Relaxed structures from a DFT study of Mg in place of Ti paired with a vacancy of O at the 180° domain wall on (100) in tetragonal PbTiO3

They can include metastable forms and reference structures, such as a clean host or a free molecule. Learned potentials proposed many of the starting structures, and made any amorphous part.

The defect with the wall at one place (MgO107Pb36Ti35), relaxed in r2SCAN+rVV10:
179
Lattice="8.2658 0 0 0 7.8106 0 0.0004 0.0001 35.1343" pbc="T T T"
Pb 4.101 0.196 0.005
Pb 8.237 0.196 0.002
O 2.039 1.869 0.001
O 6.172 1.869 0.002
Pb 4.101 4.101 0.005
Pb 8.239 4.102 0.001
O 2.038 5.775 0.001
O 6.174 5.775 0.002
O 0.076 1.923 1.92
O 4.21 1.923 1.918
Ti 1.888 2.009 1.944
Ti 6.022 2.01 1.942
O 0.076 5.829 1.921
O 4.21 5.829 1.917
Ti 1.888 5.915 1.944
Ti 6.022 5.915 1.942
O 2.148 3.882 1.961
O 6.281 3.882 1.963
O 2.148 7.788 1.962
O 6.281 7.787 1.964
Pb 3.77 0.029 3.901
Pb 7.905 0.03 3.901
O 2.189 1.928 3.899
O 6.321 1.928 3.902
Pb 3.771 3.937 3.901
Pb 7.905 3.937 3.9
O 2.191 5.834 3.9
O 6.321 5.833 3.902
O 0.095 1.939 5.845
O 4.23 1.939 5.843
Ti 1.866 1.952 5.847
Ti 6 1.952 5.846
O 2.189 3.894 5.846
O 0.094 5.844 5.843
O 4.231 5.844 5.846
Ti 6.002 5.857 5.847
O 2.189 7.799 5.846
O 6.324 3.894 5.853
Ti 1.866 5.857 5.851
O 6.324 7.799 5.853
O 2.188 1.94 7.794
O 6.326 1.94 7.802
Pb 3.769 3.903 7.8
Pb 7.906 3.9 7.8
O 2.187 5.846 7.795
O 6.329 5.846 7.803
Pb 3.769 7.805 7.8
Pb 7.906 7.808 7.8
Ti 1.867 1.944 9.746
O 4.231 1.942 9.737
Ti 5.997 1.944 9.747
O 2.189 3.894 9.741
O 4.232 5.847 9.735
Ti 6.001 5.849 9.749
O 2.189 7.801 9.741
O 0.096 1.941 9.752
O 6.324 3.895 9.756
O 0.093 5.847 9.771
Ti 1.869 5.849 9.759
O 6.324 7.799 9.756
O 2.191 1.942 11.688
O 6.311 1.941 11.712
Pb 3.768 3.919 11.701
Pb 7.91 3.912 11.693
O 2.22 5.847 11.68
O 6.306 5.847 11.715
Pb 3.768 7.78 11.701
Pb 7.909 7.787 11.693
Ti 1.871 1.943 13.625
Ti 5.988 1.943 13.636
O 2.183 3.888 13.62
O 0.076 5.846 13.613
O 2.183 7.807 13.62
O 0.093 1.941 13.66
O 4.222 1.942 13.663
O 6.338 3.89 13.682
Ti 1.851 5.849 13.691
O 4.256 5.846 13.674
Ti 6.018 5.848 13.674
O 6.338 7.804 13.682
O 2.13 5.847 15.548
Pb 3.698 0.021 15.621
Pb 7.909 0.043 15.557
O 2.17 1.942 15.586
O 6.365 1.941 15.608
Pb 7.91 3.845 15.554
Pb 3.697 3.87 15.619
O 6.412 5.845 15.662
O 2.185 0.054 17.573
O 0.05 1.937 17.569
Ti 1.822 1.945 17.57
O 4.297 1.941 17.576
Ti 6.06 1.949 17.575
O 2.179 3.833 17.572
O 6.402 3.933 17.567
O 4.203 5.844 17.582
Mg 2.189 5.851 17.57
Ti 5.938 5.851 17.576
O 6.399 7.759 17.567
Pb 3.702 0.048 19.513
O 6.362 1.933 19.525
Pb 3.692 3.889 19.516
O 6.421 5.838 19.472
Pb 7.902 0.068 19.587
O 2.169 1.934 19.556
Pb 7.896 3.87 19.598
O 2.122 5.832 19.593
O 6.298 3.878 21.439
Ti 1.869 5.906 21.447
O 6.291 7.79 21.434
O 0.072 1.919 21.503
O 4.205 1.926 21.521
Ti 1.882 1.993 21.518
Ti 6.012 1.995 21.524
O 2.148 3.877 21.519
O 4.234 5.826 21.501
Ti 6.039 5.904 21.491
O 2.152 7.796 21.52
O 0.059 5.829 21.56
Pb 4.063 0.164 23.424
O 6.17 1.868 23.427
Pb 4.05 4.109 23.397
O 6.158 5.786 23.421
Pb 8.257 0.167 23.488
O 2.034 1.877 23.455
Pb 8.265 4.11 23.469
O 2.068 5.767 23.463
O 8.126 5.834 25.338
O 4.003 1.92 25.368
O 8.126 1.916 25.359
Ti 2.197 2.006 25.399
Ti 6.313 2.013 25.381
O 1.926 3.882 25.415
O 6.071 3.881 25.399
O 4.012 5.831 25.378
Ti 2.2 5.909 25.381
Ti 6.304 5.914 25.372
O 1.925 7.789 25.398
O 6.063 7.785 25.395
Pb 0.302 0.031 27.345
Pb 4.442 0.033 27.34
O 1.886 1.922 27.345
O 6.022 1.925 27.338
Pb 0.303 3.942 27.343
Pb 4.442 3.942 27.337
O 1.879 5.836 27.346
O 6.031 5.833 27.337
O 3.982 1.936 29.289
O 8.114 1.935 29.289
Ti 2.21 1.96 29.293
Ti 6.342 1.96 29.289
O 1.886 3.892 29.287
O 6.021 3.892 29.287
O 3.983 5.84 29.284
O 8.115 5.841 29.294
Ti 2.21 5.866 29.287
Ti 6.342 5.865 29.288
O 1.886 7.798 29.293
O 6.021 7.797 29.288
Pb 0.306 0.034 31.24
Pb 4.44 0.035 31.24
O 1.889 1.928 31.237
O 6.021 1.927 31.236
Pb 0.306 3.942 31.24
Pb 4.439 3.941 31.239
O 1.89 5.83 31.237
O 6.019 5.831 31.236
O 4.001 1.922 33.217
O 8.134 1.923 33.218
Ti 2.189 2.01 33.195
Ti 6.321 2.01 33.195
O 1.929 3.882 33.176
O 6.062 3.882 33.174
O 4.002 5.828 33.218
O 8.133 5.827 33.216
Ti 2.19 5.915 33.194
Ti 6.321 5.915 33.195
O 1.93 7.787 33.174
O 6.063 7.787 33.173
